Relaxed crystal structures

GaAlO3 (R-3), relaxed in r2SCAN:
{"group": "R-3", "cell": {"a": 4.869, "c": 13.242}, "sites": [["Ga", "6c", 0, 0, 0.3584], ["Al", "6c", 0, 0, 0.1509], ["O", "18f", 0.3101, 0.0101, 0.2472]]}

GaBO3 (R-3c), relaxed in r2SCAN0:
{"group": "R-3c", "cell": {"a": 4.54, "c": 14.105}, "sites": [["Ga", "6b", 0, 0, 0], ["B", "6a", 0, 0, 0.25], ["O", "18e", 0.3014, 0, 0.25]]}

Ga2Si2O7 (C2/m), relaxed in r2SCAN:
{"group": "C2/m", "cell": {"a": 6.279, "b": 8.074, "c": 4.669, "beta": 105.13}, "sites": [["Ga", "4g", 0, 0.3111, 0], ["Si", "4i", 0.2248, 0, 0.4043], ["O", "2c", 0, 0, 0.5], ["O", "4i", 0.4077, 0, 0.7284], ["O", "8j", 0.2305, 0.1667, 0.2092]]}

Ga2Si2O7 (P-1), relaxed in r2SCAN:
{"group": "P-1", "cell": {"a": 4.969, "b": 5.538, "c": 4.747, "alpha": 102.62, "beta": 103.85, "gamma": 98.51}, "sites": [["Ga", "2i", 0.6326, 0.2761, 0.0397], ["Si", "2i", 0.201, 0.2067, 0.4084], ["O", "1b", 0, 0, 0.5], ["O", "2i", 0.4188, 0.3904, 0.7268], ["O", "2i", 0.0121, 0.3512, 0.2086], ["O", "2i", 0.4009, 0.0761, 0.2137]]}

Ga5Al(BO3)6 (P-3), relaxed in r2SCAN:
{"group": "P-3", "cell": {"a": 4.554, "c": 14.126}, "sites": [["Al", "1a", 0, 0, 0], ["Ga", "1b", 0, 0, 0.5], ["Ga", "2d", "1/3", "2/3", 0.1636], ["Ga", "2d", "1/3", "2/3", 0.668], ["B", "2c", 0, 0, 0.248], ["B", "2d", "1/3", "2/3", 0.9197], ["B", "2d", "1/3", "2/3", 0.416], ["O", "6g", 0.3588, 0.3232, 0.0802], ["O", "6g", 0.3017, -0.0005, 0.248], ["O", "6g", 0.0315, 0.6667, 0.416]]}
